Relaxed structures from a DFT study of these cases:
- the reaction O-H* + HfCl4 → O-HfCl3* + HCl at a full inhibitor layer of bis(dimethylamino)dimethylsilane (bound by SiMe2(NMe2)2 + H* → SiC4H12N* + C2H7N; 2.3 per nm²), less one molecule per cell, on hydroxylated monoclinic ZrO2(-111), with 4.5 bridging OH per nm²
- HfCl4 adsorbed on a full inhibitor layer of bis(dimethylamino)dimethylsilane (bound by SiMe2(NMe2)2 + H* → SiC4H12N* + C2H7N; 2.3 per nm²), less one molecule per cell, on hydroxylated monoclinic ZrO2(-111), with 4.5 bridging OH per nm²
- the reaction O-[C4H12NSi]* + HfCl4 → O-HfCl3* + [C4H12NSi]Cl* at a full inhibitor layer of bis(dimethylamino)dimethylsilane (bound by SiMe2(NMe2)2 + H* → SiC4H12N* + C2H7N; 2.3 per nm²), less one molecule per cell, on hydroxylated monoclinic ZrO2(-111), with 4.5 bridging OH per nm²
- HfCl4 adsorbed on a full inhibitor layer of bis(dimethylamino)dimethylsilane (bound by SiMe2(NMe2)2 + H* → SiC4H12N* + C2H7N; 2.3 per nm²) on hydroxylated monoclinic ZrO2(-111), with 4.5 bridging OH per nm²
- the reaction O-H* + HfCl4 → O-HfCl3* + HCl at a full inhibitor layer of bis(dimethylamino)dimethylsilane (bound by SiMe2(NMe2)2 + H* → SiC4H12N* + C2H7N; 2.3 per nm²) on hydroxylated monoclinic ZrO2(-111), with 4.5 bridging OH per nm²

They can include metastable forms and reference structures, such as a clean host or a free molecule. Learned potentials proposed many of the starting structures, and made any amorphous part.

A slab (C12H45N3O78Si3Zr36), relaxed in r2SCAN+rVV10 with the first 45 atoms held:
177
Lattice="11.9703 0 0 -4.9808 11.1149 0 0 0 27.5" pbc="T T F"
H 0.136 2.003 6.001
H 6.455 5.707 6.001
H 0.808 9.414 6
H 7.439 2.711 6.131
H 1.79 6.416 6.131
H -3.862 10.115 6.135
O -0.314 2.757 6.399
O 6.005 6.461 6.4
O 0.357 10.167 6.4
O 7.946 3.331 6.665
O 2.297 7.037 6.664
O -3.355 10.739 6.665
O 10.665 0.424 7.316
O 5.014 4.129 7.315
O -0.636 7.834 7.316
O 4.149 0.677 7.63
O 8.146 0.699 7.563
Zr 9.684 2.355 7.648
O -1.501 4.382 7.631
O 2.496 4.404 7.561
Zr 4.033 6.059 7.648
O -3.155 8.109 7.562
O 4.819 8.087 7.63
Zr -1.617 9.764 7.647
Zr 3.741 2.632 8.046
Zr -1.91 6.337 8.046
Zr 4.411 10.042 8.046
Zr 6.226 0.108 8.101
Zr 0.575 3.813 8.1
Zr 6.894 7.518 8.101
O 1.751 2.014 8.175
O 8.07 5.719 8.178
O 2.42 9.424 8.178
Zr 0.501 0.4 8.405
Zr 6.821 4.106 8.405
Zr 1.17 7.811 8.405
O 5.89 2.14 8.743
O 0.24 5.845 8.743
O 6.559 9.55 8.743
O -0.659 2.231 9.026
O 5.661 5.936 9.027
O 0.01 9.641 9.027
O 8.57 3.07 9.241
O 2.919 6.775 9.241
O -2.731 10.48 9.241
O 3.789 2.992 9.989
O -1.861 6.697 9.989
O 4.459 10.402 9.989
O 6.674 0.176 10.312
O 1.024 3.881 10.311
O 7.343 7.586 10.312
O 0.248 0.315 10.539
O 6.568 4.019 10.539
O 0.917 7.724 10.539
Zr 5.556 2.027 10.85
Zr -0.095 5.732 10.85
Zr 6.225 9.437 10.85
O 4.254 0.467 11.099
O -1.396 4.172 11.099
O 4.923 7.877 11.1
Zr -0.269 2.323 11.162
Zr 6.051 6.028 11.162
Zr 0.4 9.733 11.162
Zr 8.617 3.536 11.271
Zr 2.966 7.241 11.271
Zr -2.684 10.946 11.271
O 9.733 1.734 11.389
O 4.083 5.439 11.389
O -1.568 9.144 11.389
Zr 8.428 0.16 11.576
Zr 2.778 3.865 11.576
Zr -2.873 7.57 11.576
O 1.804 1.849 11.897
O 8.124 5.554 11.897
O 2.473 9.259 11.897
O 7.296 1.984 12.077
O 1.646 5.689 12.077
O -4.004 9.394 12.077
O 4.588 2.998 12.427
O -1.063 6.702 12.427
O 5.258 10.408 12.427
O -0.234 2.693 13.187
O 6.086 6.398 13.187
O 0.435 10.103 13.187
O 8.904 3.613 13.501
O 3.253 7.318 13.501
O -2.397 11.023 13.501
O 8.104 0.025 13.672
O 2.453 3.73 13.672
O -3.197 7.435 13.672
Zr 1.501 1.745 14.045
Zr 7.821 5.45 14.045
Zr 2.171 9.155 14.045
Zr 7.704 1.993 14.364
Zr 4.572 3.277 14.383
Zr 2.054 5.698 14.365
Zr -1.079 6.982 14.384
Zr -3.596 9.403 14.365
Zr 5.241 10.687 14.384
O 5.702 1.444 14.494
O 0.052 5.149 14.494
O 6.372 8.854 14.495
O 0.283 0.145 14.565
O 6.603 3.85 14.565
O 0.952 7.555 14.565
O 9.817 1.599 14.827
Zr -1.294 3.57 14.753
O 4.167 5.303 14.827
Zr 5.026 7.275 14.753
O -1.484 9.008 14.827
Zr -0.624 10.98 14.752
O 3.305 1.752 15.113
O -2.345 5.457 15.114
O 3.975 9.162 15.113
O 0.493 2.733 15.725
O 6.813 6.437 15.725
O 1.163 10.143 15.725
H 1.019 3.455 16.114
H 7.339 7.159 16.114
H 1.688 10.865 16.114
O 7.703 1.561 16.395
O 2.053 5.264 16.395
O -3.597 8.969 16.395
H 11.129 0.677 16.833
H 5.48 4.384 16.832
H -0.171 8.089 16.831
H 1.47 0.515 16.968
H 7.792 4.221 16.972
H 2.14 7.924 16.969
H 4.204 3.148 17.057
H -1.446 6.853 17.06
H 4.87 10.557 17.055
N 9.701 3.321 17.227
N 4.05 7.027 17.225
N -1.601 10.732 17.225
C 10.262 0.388 17.433
H 2.762 1.641 17.364
C 4.614 4.095 17.433
H 9.086 5.346 17.367
C -1.036 7.801 17.434
H 3.432 9.051 17.364
Si 8.921 1.703 17.453
Si 3.272 5.408 17.453
Si -2.379 9.114 17.453
C 2.371 0.647 17.568
C 8.694 4.352 17.571
C 3.041 8.057 17.569
H 5.043 0.772 17.859
H -0.607 4.474 17.866
H 5.714 8.18 17.859
H -0.377 2.726 17.98
H 5.94 6.433 17.983
H 0.29 10.14 17.983
C -1.102 3.527 18.112
C 5.217 7.236 18.11
C -0.434 10.942 18.109
H 10.615 0.164 18.444
H 4.968 3.873 18.445
H -0.68 7.581 18.445
H 2.098 0.584 18.63
H 8.422 4.29 18.633
H 2.769 7.994 18.63
C 8.154 1.635 19.161
H 7.27 2.271 19.238
H -1.407 3.575 19.166
C 2.505 5.341 19.161
H 1.618 5.972 19.237
H 4.911 7.29 19.163
C -3.145 9.047 19.161
H -4.036 9.674 19.234
H -0.739 10.996 19.163
H 7.83 0.606 19.348
H 2.189 4.311 19.353
H -3.457 8.016 19.356
H 8.847 1.904 19.962
H 3.197 5.618 19.961
H -2.455 9.33 19.96

A slab (C12Cl3H44HfN3O78Si3Zr36), relaxed in r2SCAN+rVV10 with the first 45 atoms held:
180
Lattice="11.9703 0 0 -4.9808 11.1149 0 0 0 30" pbc="T T F"
H 0.136 2.003 6.001
H 6.455 5.707 6.001
H 0.808 9.414 6
H 7.439 2.711 6.131
H 1.79 6.416 6.131
H -3.862 10.115 6.135
O -0.314 2.757 6.399
O 6.005 6.461 6.4
O 0.357 10.167 6.4
O 7.946 3.331 6.665
O 2.297 7.037 6.664
O -3.355 10.739 6.665
O 10.665 0.424 7.316
O 5.014 4.129 7.315
O -0.636 7.834 7.316
O 4.149 0.677 7.63
O 8.146 0.699 7.563
Zr 9.684 2.355 7.648
O -1.501 4.382 7.631
O 2.496 4.404 7.561
Zr 4.033 6.059 7.648
O -3.155 8.109 7.562
O 4.819 8.087 7.63
Zr -1.617 9.764 7.648
Zr 3.741 2.632 8.046
Zr -1.91 6.337 8.046
Zr 4.411 10.042 8.046
Zr 6.226 0.108 8.101
Zr 0.575 3.813 8.1
Zr 6.894 7.518 8.101
O 1.751 2.014 8.175
O 8.07 5.719 8.178
O 2.42 9.424 8.178
Zr 0.501 0.4 8.405
Zr 6.821 4.106 8.405
Zr 1.17 7.811 8.405
O 5.89 2.14 8.743
O 0.24 5.845 8.743
O 6.559 9.55 8.743
O -0.659 2.231 9.026
O 5.661 5.936 9.027
O 0.01 9.641 9.027
O 8.57 3.07 9.241
O 2.919 6.775 9.241
O -2.731 10.48 9.241
O 3.798 3.011 9.985
O -1.878 6.696 9.99
O 4.471 10.403 9.985
O 6.68 0.177 10.318
O 1.016 3.892 10.305
O 7.349 7.59 10.318
O 0.246 0.308 10.549
O 6.579 4.029 10.536
O 0.906 7.722 10.535
Zr 5.552 2.032 10.851
Zr -0.105 5.744 10.854
Zr 6.237 9.434 10.852
O 4.259 0.476 11.072
O -1.413 4.177 11.083
Zr 6.049 6.033 11.147
O 4.931 7.86 11.075
Zr -0.264 2.323 11.156
Zr 0.389 9.734 11.181
Zr 8.621 3.54 11.268
Zr 2.962 7.242 11.269
Zr -2.679 10.964 11.273
O 9.734 1.723 11.41
O 4.103 5.446 11.411
O -1.581 9.15 11.371
Zr 8.427 0.137 11.563
Zr 2.77 3.879 11.567
Zr -2.873 7.582 11.598
O 1.824 1.876 11.875
O 8.091 5.565 11.94
O 2.462 9.242 11.886
O 7.299 1.984 12.086
O 1.647 5.701 12.065
O -4.001 9.395 12.119
O 4.607 3.031 12.423
O -1.094 6.725 12.421
O 5.198 10.278 12.43
O -0.2 2.761 13.135
O 6.114 6.48 13.24
O 0.402 10.078 13.2
O -2.312 11.048 13.427
O 8.883 3.65 13.494
O 3.283 7.284 13.489
O 3.104 11.105 13.646
O 2.479 3.786 13.657
O -3.204 7.467 13.719
Zr 1.51 1.746 14.033
Zr 2.163 9.136 14.036
O 0.21 0.18 14.145
Zr 7.847 5.462 14.085
Zr 7.692 1.961 14.304
Zr 4.574 3.321 14.379
O -0.007 5.154 14.364
Zr 2.026 5.697 14.386
Zr -1.105 6.995 14.392
Zr -3.542 9.53 14.363
Zr 5.237 10.684 14.369
O 5.693 1.463 14.482
O 0.938 7.529 14.495
O 6.613 3.864 14.598
O 9.815 1.583 14.681
Zr -1.29 3.566 14.686
Zr 5.045 7.268 14.718
O 6.498 8.909 14.794
Zr -0.649 11.015 14.828
O -1.523 8.974 14.947
O 3.313 1.844 15.046
O 4.133 5.361 15.014
O 3.998 9.1 15.099
O -2.364 5.463 15.169
O 0.445 2.705 15.659
O 1.181 10.11 15.664
H 0.945 3.466 16.047
O 6.791 6.39 15.986
O -2.948 10.822 16.039
H 1.735 10.819 16.05
O 7.776 1.243 16.291
O 1.651 5.039 16.357
H 11.332 0.663 16.57
H 0.049 8.018 16.689
H 7.56 3.597 16.788
H 5.24 10.382 16.862
N 9.618 3.122 17.025
H 8.677 4.965 17.008
H -1.02 6.607 17.002
H 5.686 2.158 17.112
H 3.962 2.658 17.075
C 10.507 0.28 17.177
N 4.313 0.565 17.293
Si 9.04 1.43 17.29
C 8.439 3.943 17.328
C -0.145 7.169 17.347
H 4.792 6.824 17.352
N 2.739 7.186 17.416
Si 2.56 0.172 17.506
C 4.687 1.979 17.518
Si 1.368 6.104 17.543
H 3.802 5.39 17.571
H 1.801 2.573 17.743
H -0.995 4.573 17.712
H 1.815 9.03 17.68
H 3.565 9.098 17.656
H -0.42 2.907 17.847
C -1.287 3.548 17.949
C 3.88 6.437 17.856
Hf 6.991 6.439 17.899
H 6.222 0.007 17.98
C 2.709 8.515 18.004
H 0.025 9.835 18.062
H 10.906 0.112 18.18
C 0.197 10.898 18.193
C 1.784 1.651 18.32
H -0.447 7.567 18.318
H 8.236 3.914 18.399
H -2.114 8.988 18.35
H 0.753 1.428 18.597
H 4.721 2.198 18.591
Cl 6.23 8.509 18.679
C -2.53 9.915 18.737
H 4.052 6.529 18.933
H 10.338 3.548 18.991
Cl -2.931 6.603 19.046
H -3.574 9.722 18.981
C 8.43 1.288 19.053
H 2.746 8.485 19.106
H 4.992 0.046 19.243
H 7.506 1.84 19.238
Cl 5.973 4.745 19.196
C 1.373 5.307 19.234
H 8.232 0.233 19.272
H 2.33 1.825 19.254
H 2.178 4.577 19.341
H 0.437 4.806 19.48
H -2.018 10.157 19.671
H 9.179 1.619 19.777
H 1.526 6.081 19.994

A slab (C12H45N3O78Si3Zr36), relaxed in r2SCAN+rVV10 with the first 45 atoms held:
177
Lattice="11.9703 0 0 -4.9808 11.1149 0 0 0 27.5" pbc="T T F"
H 0.136 2.003 6.001
H 6.455 5.707 6.001
H 0.808 9.414 6
H 7.439 2.711 6.131
H 1.79 6.416 6.131
H -3.862 10.115 6.135
O -0.314 2.757 6.399
O 6.005 6.461 6.4
O 0.357 10.167 6.4
O 7.946 3.331 6.665
O 2.297 7.037 6.664
O -3.355 10.739 6.665
O 10.665 0.424 7.316
O 5.014 4.129 7.315
O -0.636 7.834 7.316
O 4.149 0.677 7.63
O 8.146 0.699 7.563
Zr 9.684 2.355 7.648
O -1.501 4.382 7.631
O 2.496 4.404 7.561
Zr 4.033 6.059 7.648
O -3.155 8.109 7.562
O 4.819 8.087 7.63
Zr -1.617 9.764 7.647
Zr 3.741 2.632 8.046
Zr -1.91 6.337 8.046
Zr 4.411 10.042 8.046
Zr 6.226 0.108 8.101
Zr 0.575 3.813 8.1
Zr 6.894 7.518 8.101
O 1.751 2.014 8.175
O 8.07 5.719 8.178
O 2.42 9.424 8.178
Zr 0.501 0.4 8.405
Zr 6.821 4.106 8.405
Zr 1.17 7.811 8.405
O 5.89 2.14 8.743
O 0.24 5.845 8.743
O 6.559 9.55 8.743
O -0.659 2.231 9.026
O 5.661 5.936 9.027
O 0.01 9.641 9.027
O 8.57 3.07 9.241
O 2.919 6.775 9.241
O -2.731 10.48 9.241
O 3.789 2.992 9.989
O -1.861 6.697 9.989
O 4.459 10.402 9.989
O 6.674 0.176 10.312
O 1.024 3.881 10.311
O 7.343 7.586 10.312
O 0.248 0.315 10.539
O 6.568 4.019 10.539
O 0.917 7.724 10.539
Zr 5.556 2.027 10.85
Zr -0.095 5.732 10.85
Zr 6.225 9.437 10.85
O 4.254 0.467 11.1
O -1.396 4.172 11.099
O 4.923 7.877 11.1
Zr -0.269 2.323 11.162
Zr 6.051 6.028 11.162
Zr 0.4 9.733 11.162
Zr 8.617 3.536 11.271
Zr 2.966 7.241 11.271
Zr -2.684 10.946 11.271
O 9.733 1.734 11.389
O 4.083 5.439 11.389
O -1.568 9.144 11.389
Zr 8.428 0.16 11.576
Zr 2.778 3.865 11.576
Zr -2.873 7.57 11.576
O 1.804 1.849 11.897
O 8.124 5.554 11.897
O 2.473 9.259 11.897
O 7.296 1.984 12.077
O 1.646 5.689 12.077
O -4.004 9.394 12.077
O 4.588 2.997 12.427
O -1.063 6.702 12.427
O 5.257 10.407 12.427
O -0.234 2.693 13.187
O 6.086 6.398 13.187
O 0.435 10.103 13.187
O 8.904 3.613 13.5
O 3.254 7.318 13.501
O -2.397 11.023 13.5
O 8.104 0.025 13.672
O 2.453 3.73 13.672
O -3.197 7.435 13.672
Zr 1.501 1.745 14.045
Zr 7.821 5.45 14.045
Zr 2.171 9.155 14.045
Zr 7.705 1.993 14.364
Zr 4.572 3.277 14.384
Zr 2.054 5.698 14.365
Zr -1.079 6.982 14.384
Zr -3.596 9.403 14.364
Zr 5.241 10.687 14.384
O 5.702 1.444 14.494
O 0.052 5.149 14.494
O 6.372 8.854 14.494
O 0.283 0.145 14.565
O 6.603 3.85 14.565
O 0.952 7.555 14.565
O 9.817 1.599 14.827
Zr -1.294 3.57 14.753
O 4.167 5.304 14.827
Zr 5.026 7.275 14.753
O -1.484 9.009 14.827
Zr -0.624 10.98 14.753
O 3.305 1.752 15.113
O -2.345 5.457 15.113
O 3.975 9.162 15.114
O 0.493 2.733 15.725
O 6.813 6.438 15.725
O 1.163 10.143 15.725
H 1.019 3.454 16.114
H 7.339 7.159 16.114
H 1.689 10.864 16.114
O 7.703 1.559 16.395
O 2.053 5.265 16.395
O -3.598 8.97 16.395
H 11.129 0.678 16.832
H 5.48 4.383 16.832
H -0.171 8.088 16.832
H 1.472 0.516 16.97
H 7.792 4.222 16.968
H 2.14 7.924 16.972
H 4.203 3.148 17.055
H -1.449 6.853 17.054
H 4.873 10.557 17.059
N 9.701 3.321 17.225
N 4.051 7.026 17.226
N -1.6 10.731 17.226
C 10.264 0.39 17.434
H 2.765 1.641 17.366
C 4.614 4.094 17.433
H 9.084 5.346 17.367
C -1.038 7.799 17.432
H 3.433 9.05 17.365
Si 8.922 1.703 17.453
Si 3.272 5.408 17.453
Si -2.379 9.113 17.453
C 2.373 0.647 17.57
C 8.692 4.352 17.569
C 3.042 8.056 17.57
H 5.045 0.769 17.861
H -0.607 4.475 17.861
H 5.713 8.18 17.863
H -0.379 2.728 17.982
H 5.942 6.433 17.981
H 0.291 10.136 17.983
C -1.103 3.53 18.11
C 5.217 7.234 18.111
C -0.433 10.939 18.11
H 10.619 0.169 18.445
H 4.967 3.871 18.444
H -0.684 7.575 18.443
H 2.1 0.584 18.631
H 8.418 4.288 18.63
H 2.771 7.995 18.632
C 8.155 1.637 19.161
H 7.265 2.265 19.235
H -1.409 3.583 19.164
C 2.505 5.339 19.161
H 1.62 5.974 19.239
H 4.912 7.284 19.165
C -3.145 9.045 19.161
H -4.029 9.681 19.239
H -0.738 10.992 19.164
H 2.184 4.31 19.349
H -3.469 8.016 19.348
H 7.841 0.605 19.354
H 8.845 1.917 19.961
H 3.199 5.61 19.961
H -2.451 9.314 19.961

A slab (C12Cl4H45HfN3O78Si3Zr36), relaxed in r2SCAN+rVV10 with the first 45 atoms held:
182
Lattice="11.9703 0 0 -4.9808 11.1149 0 0 0 30" pbc="T T F"
H 0.136 2.003 6.001
H 6.455 5.707 6.001
H 0.808 9.414 6
H 7.439 2.711 6.131
H 1.79 6.416 6.131
H -3.862 10.115 6.135
O -0.314 2.757 6.399
O 6.005 6.461 6.4
O 0.357 10.167 6.4
O 7.946 3.331 6.665
O 2.297 7.037 6.664
O -3.355 10.739 6.665
O 10.665 0.424 7.316
O 5.014 4.129 7.315
O -0.636 7.834 7.316
O 4.149 0.677 7.63
O 8.146 0.699 7.563
Zr 9.684 2.355 7.648
O -1.501 4.382 7.631
O 2.496 4.404 7.561
Zr 4.033 6.059 7.648
O -3.155 8.109 7.562
O 4.819 8.087 7.63
Zr -1.617 9.764 7.648
Zr 3.741 2.632 8.046
Zr -1.91 6.337 8.046
Zr 4.411 10.042 8.046
Zr 6.226 0.108 8.101
Zr 0.575 3.813 8.1
Zr 6.894 7.518 8.101
O 1.751 2.014 8.175
O 8.07 5.719 8.178
O 2.42 9.424 8.178
Zr 0.501 0.4 8.405
Zr 6.821 4.106 8.405
Zr 1.17 7.811 8.405
O 5.89 2.14 8.743
O 0.24 5.845 8.743
O 6.559 9.55 8.743
O -0.659 2.231 9.026
O 5.661 5.936 9.027
O 0.01 9.641 9.027
O 8.57 3.07 9.241
O 2.919 6.775 9.241
O -2.731 10.48 9.241
O 3.791 2.999 9.989
O -1.852 6.718 9.981
O 4.459 10.413 9.99
O 6.678 0.183 10.31
O 1.027 3.885 10.307
O 7.341 7.586 10.314
O 0.25 0.317 10.535
O 6.565 4.016 10.541
O 0.918 7.73 10.546
Zr -0.095 5.735 10.849
Zr 5.561 2.029 10.852
Zr 6.22 9.441 10.852
O 4.247 0.469 11.068
Zr -0.268 2.323 11.126
O -1.402 4.165 11.058
O 4.927 7.878 11.095
Zr 6.045 6.028 11.174
Zr 0.405 9.738 11.173
Zr 8.614 3.533 11.274
Zr 2.967 7.253 11.275
Zr -2.676 10.946 11.263
O 9.744 1.735 11.399
O 4.079 5.443 11.385
O -1.555 9.137 11.423
Zr 8.423 0.172 11.584
Zr 2.779 3.874 11.578
Zr -2.876 7.561 11.568
O 1.806 1.854 11.885
O 8.116 5.553 11.889
O 2.486 9.278 11.901
O 7.292 1.981 12.096
O 1.65 5.696 12.07
O -4.003 9.397 12.07
O 4.593 2.999 12.434
O -1.131 6.602 12.426
O 5.25 10.414 12.432
O -0.197 2.775 13.151
O 6.054 6.342 13.214
O 0.469 10.223 13.169
O 8.912 3.588 13.479
O 3.327 7.329 13.492
O -2.383 11.041 13.492
O 8.137 0.06 13.701
O 2.467 3.767 13.682
O -3.204 7.436 13.666
Zr 1.545 1.751 14.025
Zr 7.833 5.439 14.034
Zr 2.181 9.167 14.046
O 0.871 7.622 14.132
Zr 2.079 5.789 14.338
Zr -3.608 9.412 14.336
Zr 7.722 1.999 14.438
Zr 4.585 3.294 14.388
Zr -1.09 7.005 14.372
Zr 5.238 10.695 14.387
O 0.271 0.154 14.482
O 6.348 8.861 14.475
O 5.717 1.46 14.558
O 6.625 3.842 14.616
O 0.123 5.204 14.636
Zr -1.225 3.59 14.66
Zr -0.617 10.989 14.743
Zr 5.045 7.261 14.824
O -1.498 9.019 14.797
O 9.813 1.666 14.952
O 4.147 5.265 14.969
O 3.313 1.772 15.11
O -2.333 5.411 15.087
O 3.972 9.176 15.142
O 0.467 2.628 15.669
O 6.911 6.469 15.681
O 1.137 10.088 15.725
H 7.428 7.207 16.052
H 1.661 10.804 16.131
O 2.161 6.589 16.22
H 0.907 3.124 16.366
O -3.666 8.985 16.36
O 7.62 1.459 16.499
H -0.257 8.047 16.849
H 1.376 0.549 16.946
H 8.778 3.981 16.861
H -1.615 6.874 16.988
H 10.824 1.587 17.231
H 7.056 3.937 17.229
N -1.7 10.746 17.193
H 2.694 1.658 17.344
H 3.776 4.011 17.3
N 4.605 7.141 17.37
C -1.165 7.787 17.402
Si -2.466 9.131 17.444
H 3.878 9.125 17.411
C 2.282 0.67 17.542
H 5.317 11.056 17.519
Si 2.975 6.373 17.587
H 5.636 8.959 17.591
C 8.049 4.063 17.659
Cl -0.844 4.325 17.741
H 5.71 5.382 17.738
H 4.953 0.774 17.797
C 10.203 0.972 17.88
Si 8.37 1.37 17.916
C 4.665 8.531 17.866
H 0.178 10.139 17.947
C 3.179 4.566 18.026
H 2.177 4.123 18.062
H 8.141 5.066 18.08
C 5.608 6.383 18.141
H 6.576 6.88 18.08
C -0.533 10.952 18.065
H -0.857 7.501 18.411
H 2.405 10.334 18.477
H 2.014 0.614 18.603
N 8.285 3.038 18.714
H 1.774 8.197 18.792
H 10.646 0.918 18.887
C 7.57 0.131 19.048
H 3.612 4.416 19.017
C 2.111 7.185 19.023
H 4.575 8.572 18.959
H 6.193 2.983 19.109
C -3.236 9.082 19.148
H -0.826 11.025 19.122
H 5.325 6.326 19.203
H -4.118 9.72 19.229
H 1.228 6.59 19.273
H -3.549 8.055 19.363
H 6.616 0.454 19.46
C 7.128 3.169 19.649
Hf 10.308 3.41 19.836
H 2.736 7.229 19.919
H -2.536 9.365 19.939
H 3.246 10.992 19.88
H 7.098 4.187 20.044
Cl 0.582 2.879 20.358
H 7.216 2.473 20.477
Cl -2.191 5.415 20.858
Cl 9.535 1.814 21.408

A slab (C8Cl4H34HfN2O78Si2Zr36), relaxed in r2SCAN+rVV10 with the first 45 atoms held:
165
Lattice="11.9703 0 0 -4.9808 11.1149 0 0 0 27.5" pbc="T T F"
H 0.136 2.003 6.001
H 6.455 5.707 6.001
H 0.808 9.414 6
H 7.439 2.711 6.131
H 1.79 6.416 6.131
H -3.862 10.115 6.135
O -0.314 2.757 6.399
O 6.005 6.461 6.4
O 0.357 10.167 6.4
O 7.946 3.331 6.665
O 2.297 7.037 6.664
O -3.355 10.739 6.665
O 10.665 0.424 7.316
O 5.014 4.129 7.315
O -0.636 7.834 7.316
O 4.149 0.677 7.63
O 8.146 0.699 7.563
Zr 9.684 2.355 7.648
O -1.501 4.382 7.631
O 2.496 4.404 7.561
Zr 4.033 6.059 7.648
O -3.155 8.109 7.562
O 4.819 8.087 7.63
Zr -1.617 9.764 7.647
Zr 3.741 2.632 8.046
Zr -1.91 6.337 8.046
Zr 4.411 10.042 8.046
Zr 6.226 0.108 8.101
Zr 0.575 3.813 8.1
Zr 6.894 7.518 8.101
O 1.751 2.014 8.175
O 8.07 5.719 8.178
O 2.42 9.424 8.178
Zr 0.501 0.4 8.405
Zr 6.821 4.106 8.405
Zr 1.17 7.811 8.405
O 5.89 2.14 8.743
O 0.24 5.845 8.743
O 6.559 9.55 8.743
O -0.659 2.231 9.026
O 5.661 5.936 9.027
O 0.01 9.641 9.027
O 8.57 3.07 9.241
O 2.919 6.775 9.241
O -2.731 10.48 9.241
O 3.809 3.032 9.97
O -1.854 6.723 9.993
O 4.469 10.413 9.983
O 6.672 0.185 10.311
O 1.023 3.885 10.307
O 7.357 7.605 10.319
O 0.246 0.302 10.55
O 6.572 4.03 10.546
O 0.911 7.734 10.539
Zr 5.556 2.04 10.842
Zr 6.225 9.434 10.845
Zr -0.098 5.741 10.855
O 4.244 0.46 11.027
O -1.398 4.174 11.041
O 4.911 7.875 11.034
Zr -0.28 2.33 11.176
Zr 6.06 6.041 11.179
Zr 0.389 9.743 11.159
Zr 8.626 3.566 11.267
Zr 2.97 7.253 11.265
Zr -2.673 10.955 11.265
O 9.734 1.731 11.403
O 4.108 5.438 11.444
O -1.562 9.144 11.423
Zr 2.773 3.872 11.543
Zr 8.426 0.165 11.556
Zr -2.859 7.552 11.603
O 1.801 1.858 11.867
O 8.145 5.586 11.898
O 2.449 9.28 11.879
O 7.305 1.993 12.067
O 1.652 5.702 12.051
O -4.005 9.388 12.127
O 4.484 2.858 12.405
O 5.208 10.33 12.427
O -1.079 6.659 12.46
O -0.256 2.731 13.193
O 6.175 6.603 13.159
O 0.419 10.202 13.214
O 9.019 3.65 13.442
O 3.277 7.352 13.479
O -2.325 11.009 13.493
O 2.452 3.773 13.639
O 8.106 0.078 13.655
O -3.101 7.501 13.741
O 6.5 3.929 13.901
Zr 1.524 1.778 13.994
Zr 2.204 9.181 14.015
Zr 7.831 5.435 14.059
O 0.229 0.2 14.249
Zr 7.726 2.115 14.262
Zr 4.563 3.353 14.331
Zr 2.056 5.733 14.319
Zr -3.643 9.489 14.28
Zr -1.045 6.939 14.45
O 0.924 7.583 14.363
Zr 5.213 10.721 14.368
O 0.033 5.172 14.519
O 5.793 1.58 14.72
O 4.185 5.346 14.74
Zr 5.058 7.294 14.75
O 6.434 8.915 14.679
Zr -1.3 3.538 14.848
Zr -0.546 11.108 14.788
O 9.753 1.557 14.947
O 3.319 1.78 15.051
O 3.99 9.172 15.087
O -2.34 5.454 15.212
O -1.734 9.162 15.312
O 0.602 2.757 15.64
O 1.202 10.099 15.628
O 6.731 6.28 15.673
O 7.966 3.316 15.954
H 1.13 3.445 16.077
O 2.108 5.377 16.334
H 7.299 6.782 16.3
H -2.845 6.511 16.596
H 1.267 9.956 16.575
H 5.446 4.241 16.752
H 4.023 3.125 16.893
O -3.208 7.32 17.014
H 2.392 8.083 17.011
Cl -4.07 10.294 16.978
N 4.206 7.005 17.214
Cl -0.147 7.426 17.226
H 8.363 0.553 17.267
H 10.718 1.089 17.277
N 10.331 3.171 17.305
C 4.531 4.007 17.31
Si 8.534 3.034 17.444
Si 3.318 5.436 17.416
Hf -2.083 8.895 17.406
Cl 4.191 0.021 17.48
H 3.793 9.068 17.465
H -0.03 4.512 17.642
C 3.299 8.108 17.613
C 11.005 1.97 17.846
H 0.114 2.077 17.769
H -1.627 5.244 17.762
H 5.967 7.977 17.901
H 6.926 1.287 17.976
C 8.02 1.319 17.969
C -1.057 4.348 17.982
H 6.02 6.211 17.984
C 5.38 7.078 18.116
H 4.842 3.683 18.307
H 8.085 5.305 18.391
C 7.962 4.269 18.71
H 3.013 8.018 18.667
H 10.741 1.818 18.899
H 6.908 4.106 18.94
H 8.365 1.041 18.967
H -1.036 4.216 19.07
C 2.561 5.38 19.12
H 1.718 6.065 19.223
H 5.064 7.131 19.164
H 2.184 4.367 19.296
H 8.518 4.149 19.643
Cl -2.195 8.893 19.779
H 3.281 5.592 19.915
